Relaxed surfaces of Ca2VO3 (P-3m1)

Miller indices refer to the conventional cell with roughly a = 3.3 Å, c = 7.9 Å. A slab's termination, or an adsorbate's site, needn't be the most stable one. Unless it was free, the lattice is the bulk crystal's, which may come from another functional.

A (10-12) slab with O added as an adsorbate (16 Ca, 25 O and 8 V atoms, net moment 2 μB), relaxed in r2SCAN+U with the first 12 atoms held:
49
Lattice="6.5592 0 0 0 9.7376 0 0 0 22.1481" pbc="T T F"
O 0.009 3.12 6.341
O 3.289 3.12 6.341
Ca 1.638 4.846 6.268
Ca 4.917 4.846 6.268
O 3.277 6.551 6.315
O 6.556 6.55 6.315
Ca 1.637 8.265 6.368
Ca 4.917 8.265 6.368
O 0.012 0.172 6.528
O 3.292 0.172 6.529
V 1.666 1.644 6.54
V 4.947 1.644 6.539
O 1.607 1.478 8.646
O 4.89 1.478 8.645
Ca 3.272 3.176 8.645
O 1.633 4.867 8.612
O 4.911 4.867 8.612
Ca 6.552 3.181 8.65
Ca 3.273 6.576 8.661
Ca 6.551 6.576 8.66
O 1.614 8.254 8.708
O 4.891 8.253 8.715
V 3.234 9.726 8.703
V 6.512 9.724 8.703
V 1.688 8.075 10.928
V 4.925 8.061 10.95
O 0.01 9.549 10.939
O 3.294 9.558 10.942
Ca 1.64 1.492 10.987
Ca 4.914 1.492 10.987
O 3.278 3.195 11.036
Ca 1.659 4.912 10.989
Ca 4.901 4.908 10.988
O 0.015 6.586 11.004
O 3.292 6.58 11.021
O 6.558 3.213 11.058
V 6.537 6.45 13.098
O 1.671 7.857 13.056
O 4.872 7.866 13.079
O 1.626 1.526 13.336
O 4.93 1.527 13.335
O 1.717 5.022 13.268
O 4.826 5.022 13.269
Ca 3.277 9.538 13.333
Ca 6.558 9.535 13.273
Ca 3.277 3.224 13.391
Ca 6.557 3.229 13.373
V 3.265 6.465 13.464
O 3.266 6.736 15.04

A (10-12) slab with O added as an adsorbate (16 Ca, 25 O and 8 V atoms), relaxed in r2SCAN+U with the first 12 atoms held:
49
Lattice="6.5592 0 0 0 9.7376 0 0 0 22.1481" pbc="T T F"
O 0.009 3.12 6.341
O 3.289 3.12 6.341
Ca 1.638 4.846 6.268
Ca 4.917 4.846 6.268
O 3.277 6.551 6.315
O 6.556 6.55 6.315
Ca 1.637 8.265 6.368
Ca 4.917 8.265 6.368
O 0.012 0.172 6.528
O 3.292 0.172 6.529
V 1.666 1.644 6.54
V 4.947 1.644 6.539
O 4.887 1.478 8.65
Ca 3.271 3.171 8.648
O 1.635 4.867 8.617
O 4.909 4.867 8.618
Ca 6.551 6.569 8.645
O 1.609 1.479 8.651
Ca 6.551 3.171 8.66
Ca 3.275 6.576 8.669
O 1.62 8.25 8.702
O 4.887 8.252 8.693
V 3.232 9.728 8.702
V 6.512 9.731 8.699
V 1.662 8.101 10.908
V 4.955 8.084 10.909
O 3.289 9.538 10.943
O 0.015 9.576 10.903
Ca 1.652 1.485 11.016
Ca 4.897 1.479 11.013
Ca 1.655 4.898 10.992
Ca 4.901 4.896 10.99
O 0.013 6.563 10.977
O 3.278 3.207 11.061
O 6.555 3.207 11.06
O 3.284 6.595 11.074
O 1.38 7.898 12.917
V 6.548 6.559 13.027
O 5.108 7.902 12.979
O 1.604 5.057 13.275
O 4.949 5.061 13.276
Ca 6.544 9.658 13.332
O 1.64 1.553 13.366
O 4.905 1.555 13.364
Ca 3.274 3.197 13.414
Ca 6.556 3.265 13.396
V 3.281 6.465 13.382
Ca 3.272 9.402 13.488
O 3.222 7.498 14.759

A (10-12) slab with O added as an adsorbate (16 Ca, 25 O and 8 V atoms), relaxed in r2SCAN+U with the first 12 atoms held:
49
Lattice="6.5592 0 0 0 9.7376 0 0 0 22.1481" pbc="T T F"
O 0.009 3.12 6.341
O 3.289 3.12 6.341
Ca 1.638 4.846 6.268
Ca 4.917 4.846 6.268
O 3.277 6.551 6.315
O 6.556 6.55 6.315
Ca 1.637 8.265 6.368
Ca 4.917 8.265 6.368
O 0.012 0.172 6.528
O 3.292 0.172 6.529
V 1.666 1.644 6.54
V 4.947 1.644 6.539
O 1.606 1.468 8.649
O 4.893 1.469 8.649
Ca 3.272 3.16 8.637
Ca 6.554 3.163 8.633
O 1.636 4.878 8.591
O 4.91 4.875 8.582
Ca 3.27 6.583 8.646
Ca 6.552 6.583 8.667
O 1.612 8.253 8.733
O 4.896 8.251 8.747
V 3.236 9.726 8.723
V 6.515 9.727 8.713
Ca 1.618 4.868 10.931
Ca 4.951 4.858 10.922
Ca 1.624 1.522 11.026
Ca 4.929 1.521 11.024
O 0.008 3.227 11.014
O 3.278 3.179 10.98
O 3.285 6.627 11.01
V 1.634 8.094 10.982
V 4.96 8.08 10.987
O 3.293 9.556 10.97
O 6.557 9.556 10.965
O 0.009 6.583 11.053
V 3.332 6.438 12.956
O 4.749 5.037 13.087
O 1.957 5.1 13.092
O 1.619 7.908 13.129
O 4.899 7.883 13.157
Ca 3.265 9.588 13.341
O 1.641 1.567 13.36
O 4.927 1.557 13.361
Ca 3.307 3.243 13.367
V 0.017 6.457 13.371
Ca 6.556 9.637 13.361
Ca 0.01 3.477 13.609
O 0.06 5.47 14.788

A (10-12) slab with O added as an adsorbate (16 Ca, 25 O and 8 V atoms, net moment 2 μB), relaxed in r2SCAN+U with the first 12 atoms held:
49
Lattice="6.5592 0 0 0 9.7376 0 0 0 22.1481" pbc="T T F"
O 0.009 3.12 6.341
O 3.289 3.12 6.341
Ca 1.638 4.846 6.268
Ca 4.917 4.846 6.268
O 3.277 6.551 6.315
O 6.556 6.55 6.315
Ca 1.637 8.265 6.368
Ca 4.917 8.265 6.368
O 0.012 0.172 6.528
O 3.292 0.172 6.529
V 1.666 1.644 6.54
V 4.947 1.644 6.539
O 1.61 1.478 8.645
O 4.887 1.478 8.645
Ca 6.551 3.176 8.645
O 1.632 4.867 8.612
O 4.912 4.867 8.612
Ca 3.272 3.181 8.65
Ca 3.271 6.576 8.66
Ca 6.552 6.576 8.66
O 1.612 8.253 8.716
O 4.894 8.254 8.708
V 3.233 9.725 8.703
V 6.514 9.725 8.703
V 4.967 8.074 10.928
O 3.289 9.549 10.94
O 0.015 9.558 10.943
Ca 1.634 1.492 10.987
Ca 4.919 1.492 10.987
O 6.557 3.194 11.037
Ca 1.62 4.909 10.988
Ca 4.939 4.912 10.989
O 0.012 6.579 11.018
O 3.295 6.585 11.005
V 1.645 8.061 10.95
O 3.279 3.212 11.057
V 3.258 6.447 13.099
O 1.591 7.864 13.079
O 4.952 7.854 13.057
O 1.65 1.526 13.335
O 4.906 1.525 13.336
O 1.547 5.021 13.269
O 4.995 5.021 13.269
Ca 3.279 9.535 13.273
Ca 6.557 9.537 13.332
Ca 3.278 3.228 13.373
Ca 6.557 3.224 13.391
V 6.544 6.466 13.467
O 6.546 6.732 15.043

A (10-12) slab (16 Ca, 24 O and 8 V atoms), relaxed in r2SCAN+U with the first 12 atoms held:
48
Lattice="6.5592 0 0 0 9.7376 0 0 0 22.1481" pbc="T T F"
O 0.009 3.12 6.341
O 3.289 3.12 6.341
Ca 1.638 4.846 6.268
Ca 4.917 4.846 6.268
O 3.277 6.551 6.315
O 6.556 6.55 6.315
Ca 1.637 8.265 6.368
Ca 4.917 8.265 6.368
O 0.012 0.172 6.528
O 3.292 0.172 6.529
V 1.666 1.644 6.54
V 4.947 1.644 6.539
O 1.608 1.477 8.642
O 4.888 1.477 8.642
Ca 3.271 3.179 8.646
Ca 6.551 3.179 8.646
O 1.632 4.869 8.616
O 4.912 4.869 8.617
Ca 3.272 6.575 8.662
Ca 6.552 6.575 8.662
O 1.614 8.253 8.718
O 4.893 8.252 8.718
V 3.234 9.726 8.701
V 6.513 9.726 8.701
V 1.673 8.085 10.945
V 4.952 8.085 10.946
O 0.013 9.558 10.929
O 3.293 9.558 10.929
Ca 1.635 1.498 10.985
Ca 4.914 1.498 10.985
O 3.275 3.204 11.03
O 6.554 3.203 11.03
Ca 1.636 4.894 11.001
Ca 4.915 4.893 11
O 0.02 6.595 11.004
O 3.299 6.595 11.004
V 3.241 6.428 13.106
V 6.519 6.428 13.106
O 1.615 7.899 13.117
O 4.895 7.9 13.118
O 1.629 1.522 13.332
O 4.909 1.521 13.332
O 1.619 4.952 13.305
O 4.898 4.953 13.307
Ca 3.269 9.544 13.279
Ca 6.549 9.545 13.279
Ca 3.269 3.227 13.379
Ca 6.549 3.227 13.379
